Relaxed structures: amorphous Zn67Ga25In8 oxide

A learned potential made each cell by melting and quenching, and DFT then relaxed it at 0 K.

A cell of the glass, with its volume free (Ga12In4O56Zn32), relaxed in r2SCAN+rVV10:
104
Lattice="10.9392 0 0 0 10.9392 0 0 0 10.9392" pbc="T T T"
O 6.399 3.002 0.149
O 1.457 10.776 0.122
O 4.952 9.11 0.248
Zn 8.325 10.216 0.158
Zn 2.296 1.509 0.576
Zn 3.467 7.921 0.674
O 10.004 10.665 1.194
O 1.016 4.683 1.256
Zn 0.627 9.377 1.332
Ga 10.67 6.053 1.404
Zn 3.071 5.297 1.509
Zn 6.472 1.707 1.596
O 7.144 10.717 1.551
O 8.991 5.317 1.693
Zn 7.115 6.065 1.683
O 8.446 2.288 1.844
O 10.726 7.704 2.03
Zn 5.655 9.704 2.119
O 3.339 7.059 2.427
O 6.518 7.733 2.458
O 1.762 1.714 2.567
Zn 8.792 0.337 2.669
O 3.589 3.886 2.746
Ga 8.417 3.874 2.764
Zn 1.442 3.583 2.916
O 5.349 1.147 2.998
Zn 3.662 1.91 3.025
O 6.724 4.609 2.981
O 1.264 9.626 3.196
Zn 4.994 7.254 3.564
O 4.461 9.303 3.591
Zn 2.652 8.367 3.716
Zn 7.679 8.226 3.861
O 9.067 9.496 3.916
Zn 5.088 4.331 3.976
In 10.72 8.241 4.002
Zn 1.375 0.351 4.096
O 9.649 3.664 4.11
O 1.19 4.966 4.175
O 8.22 1.04 4.448
Zn 6.317 1.305 4.676
O 3.133 0.894 4.821
Ga 10.479 5.108 4.922
O 9.538 6.696 4.914
O 4.519 6.009 4.955
O 1.426 7.506 5.082
Ga 4.247 10.344 5.134
Zn 2.567 5.855 5.302
O 5.218 2.871 5.436
Zn 8.966 2.489 5.501
O 6.854 7.783 5.532
Zn 9.067 10.572 5.596
O 0.302 10.56 5.783
O 5.818 10.824 5.93
Zn 3.265 2.376 5.974
O 3.237 9.173 6.073
O 7.827 3.774 6.4
O 2.787 4.164 6.48
Zn 5.744 6.511 6.466
Zn 8.568 7.398 6.461
Zn 1.36 8.874 6.482
O 10.622 4.389 6.652
Zn 6.591 9.384 6.91
Ga 6.123 3.422 6.963
O 9.262 1.3 7.077
O 8.605 9.359 7.072
O 1.473 1.945 7.193
Ga 0.097 0.75 7.287
Ga 1.229 3.743 7.402
O 5.705 5.052 7.696
Zn 3.809 8.335 7.707
O 2.886 6.648 7.76
In 8.959 4.514 7.909
Zn 3.753 4.962 8.036
O 5.684 7.951 7.957
O 8.71 6.515 8.132
O 6.202 2.106 8.274
O 0.71 8.38 8.273
Zn 7.733 0.843 8.415
Zn 9.786 9.003 8.575
O 3.296 9.874 8.844
O 0.049 10.761 8.912
O 1.308 4.561 9.026
O 6.36 10.384 9.181
In 1.599 6.649 9.421
Ga 1.59 9.684 9.529
O 4.104 3.856 9.569
Ga 5.197 2.455 9.82
O 9.383 3.866 9.791
In 6.488 8.275 9.836
Ga 4.636 10.51 9.932
O 8.795 0.952 10.055
Zn 8.811 6.544 10.092
O 8.585 8.577 10.094
Zn 5.247 5.278 10.228
Ga 0.223 4.084 10.461
O 10.66 6.118 10.459
Ga 10.635 0.737 10.641
O 4.138 1.172 10.698
O 3.54 6.157 10.739
O 6.822 6.318 10.657
O 0.64 2.318 10.761
Zn 8.308 2.7 10.845
O 1.716 8.255 10.794

A cell of the glass, with its volume free (Ga12In4O56Zn32), relaxed in r2SCAN+rVV10:
104
Lattice="10.7658 0 0 0 10.7658 0 0 0 10.7658" pbc="T T T"
Zn 4.953 4.733 0.072
Ga 8.201 0.464 0.23
O 1.679 6.133 0.531
Zn 1.521 1.371 0.554
O 9.069 6.139 0.616
O 8.423 2.23 0.746
O 5.396 3.075 0.932
Zn 0.008 7.146 0.902
Zn 5.927 7.807 1.138
Zn 3.224 7.169 1.228
O 4.88 6.111 1.441
O 2.477 2.761 1.545
O 10.49 3.819 1.472
Zn 1.571 4.434 1.462
O 5.058 9.513 1.63
O 8.467 10.344 1.854
Zn 7.072 2.842 2.033
O 0.406 0.656 2.062
Zn 9.88 2.092 2.225
Ga 8.286 5.924 2.251
Zn 6.638 10.278 2.332
In 4.168 2.083 2.45
O 7.365 7.548 2.491
Zn 10.225 9.79 2.617
O 0.07 7.906 2.732
O 7.136 4.579 2.759
O 6.134 1.37 2.939
O 3.01 7.886 2.994
Zn 5.308 5.262 3.08
O 1.394 5.24 3.318
Zn 3.929 9.508 3.415
O 3.227 0.57 3.672
Zn 1.229 0.968 3.803
Ga 1.634 7.041 3.778
O 4.474 3.682 3.912
O 9.17 5.758 3.885
O 9.435 2.702 3.977
Zn 10.539 4.303 3.999
Ga 6.753 7.942 4.182
O 5.815 9.49 4.205
Zn 2.667 4.167 4.412
Zn 9.814 7.488 4.405
O 10.704 10.231 4.639
Zn 6.178 0.561 4.701
O 5.947 6.335 4.66
O 1.548 2.621 4.795
Zn 7.63 5.152 4.954
O 8.258 8.218 5.28
O 2.893 5.891 5.44
O 0.733 7.372 5.418
Zn 5.424 3.137 5.534
Ga 8.79 2.326 5.636
Zn 3.239 0.696 5.712
O 7.799 0.77 5.707
O 3.138 9.454 5.751
O 7.36 3.476 5.901
Zn 1.225 9.307 5.929
O 10.702 4.57 6.031
O 5.054 1.32 6.092
Zn 4.66 6.141 6.13
In 9.082 10.008 6.093
Ga 1.37 5.745 6.502
Ga 0.99 2.703 6.59
O 10.064 1.937 6.936
O 7.685 5.787 6.904
O 5.104 4.398 7.027
O 1.94 1.119 7.134
Zn 7.243 7.668 7.105
O 2.076 4.055 7.357
Zn 9.581 5.416 7.404
O 5.158 7.571 7.362
Ga 3.801 8.886 7.39
O 10.66 9.599 7.429
O 7.408 9.6 7.501
In 6.284 0.598 7.74
Ga 6.929 4.232 7.858
O 0.555 6.304 8.111
Ga 3.697 3.945 8.2
O 2.264 8.234 8.224
O 4.509 10.314 8.359
Zn 10.52 0.684 8.485
O 6.949 2.451 8.485
Ga 10.741 8.077 8.528
O 8.932 7.465 8.6
Zn 2.978 0.944 8.728
O 8.862 4.591 9.004
O 4.109 2.44 9.092
Zn 5.129 6.951 9.259
Zn 7.968 9.123 9.344
O 3.733 5.383 9.378
Zn 2.127 6.451 9.395
O 6.417 5.264 9.465
O 9.163 10.595 9.61
O 0.445 1.98 9.77
Ga 8.041 6.239 9.815
Zn 5.801 2.187 10.058
Zn 2.178 9.133 10.058
O 6.835 7.775 10.17
O 6.439 0.294 10.263
In 9.824 3.407 10.336
O 0.405 8.445 10.281
O 3.905 8.094 10.388
O 2.792 0.112 10.501
Zn 4.701 10.028 10.511

A cell of the glass, with its volume free (Ga12In4O56Zn32), relaxed in r2SCAN+rVV10:
104
Lattice="10.6701 0 0 0 10.6701 0 0 0 10.6701" pbc="T T T"
Zn 7.409 4.258 0.135
O 5.664 8.01 0.135
O 9.491 0.688 0.344
O 1.769 1.145 0.323
O 1.463 6.427 0.661
O 3.032 8.93 0.801
Ga 0.451 10.608 0.835
In 7.566 7.601 0.954
O 4.974 0.704 1.059
Zn 9.302 2.62 1.191
Zn 1.403 3.068 1.243
Zn 4.621 4.644 1.174
O 9.633 7.401 1.308
Zn 4.961 9.404 1.31
O 8.993 4.577 1.581
Zn 10.535 5.624 1.64
Zn 3.222 1.148 1.739
O 3.306 3.209 1.823
O 6.247 3.881 1.775
Ga 2.58 7.438 1.773
Zn 8.625 0.07 2.02
Zn 6 1.964 2.119
O 7.264 9.47 2.052
O 3.833 6.148 2.402
O 7.934 1.832 2.549
O 0.16 2.425 2.503
O 10.499 10.217 2.55
O 6.789 6.637 2.707
Zn 10.411 8.303 2.832
Zn 7.595 4.936 2.91
O 0.974 5.134 3.195
O 4.832 8.847 3.224
O 2.446 0.33 3.262
Zn 2.894 4.291 3.263
Ga 5.162 7.025 3.43
O 1.628 7.781 3.392
Zn 6.587 9.751 3.832
O 5.56 0.944 3.905
Zn 0.785 1.072 3.938
Zn 10.433 3.799 3.933
Zn 4.008 10.411 4.145
Ga 7.836 2.526 4.273
O 9.289 8.056 4.349
O 8.624 4.225 4.428
Ga 1.565 6.221 4.648
O 6.29 3.429 4.937
Zn 1.862 9.168 4.879
O 2.829 4.836 5.03
Zn 9.2 9.901 5.077
O 8.584 1.197 5.301
O 0.43 2.573 5.3
O 5.101 6.802 5.257
Ga 5.131 2.092 5.361
O 0.415 10.312 5.383
O 7.254 9.424 5.641
O 3.357 2.115 5.836
Ga 9.461 7.031 5.808
O 0.205 5.841 5.939
O 3.548 9.715 5.909
O 2.18 7.443 5.993
Zn 4.266 5.302 6.226
Zn 6.59 7.674 6.17
Zn 1.946 3.406 6.383
Zn 7.345 4.478 6.389
Ga 9.864 2.054 6.649
O 8.002 6.398 6.739
Zn 7.381 0.358 6.844
O 5.678 1.219 6.895
Zn 3.835 8.02 6.861
O 10.196 8.189 7.216
In 3.652 0.585 7.33
O 8.577 3.27 7.296
Ga 0.972 7.007 7.416
Zn 0.289 10.037 7.363
O 5.641 4.776 7.48
O 9.33 0.448 7.638
O 2.91 4.679 7.728
O 5.492 7.739 7.826
O 0.601 2.653 7.883
O 1.793 0.101 8.35
Zn 8.626 6.884 8.609
O 2.376 7.619 8.637
Zn 7.572 2.39 8.73
Ga 4.533 3.799 8.666
O 3.56 2.178 8.889
O 10.654 6.057 8.871
Zn 10.189 4.006 8.962
O 6.969 0.442 9.101
O 4.206 10.076 9.095
Ga 1.709 1.952 9.236
Zn 5.704 6.275 9.155
In 6.15 9.19 9.176
Zn 8.877 10.463 9.452
In 2.235 5.54 9.571
O 8.248 8.592 9.554
Ga 2.511 9.299 9.64
O 5.979 3.048 9.66
Zn 5.171 1.243 9.878
O 8.843 3.149 10.011
O 4.268 5.2 10.033
O 7.454 6.019 9.971
O 1.289 3.711 10.137
O 0.652 9.296 10.201
Zn 10.654 7.532 10.327
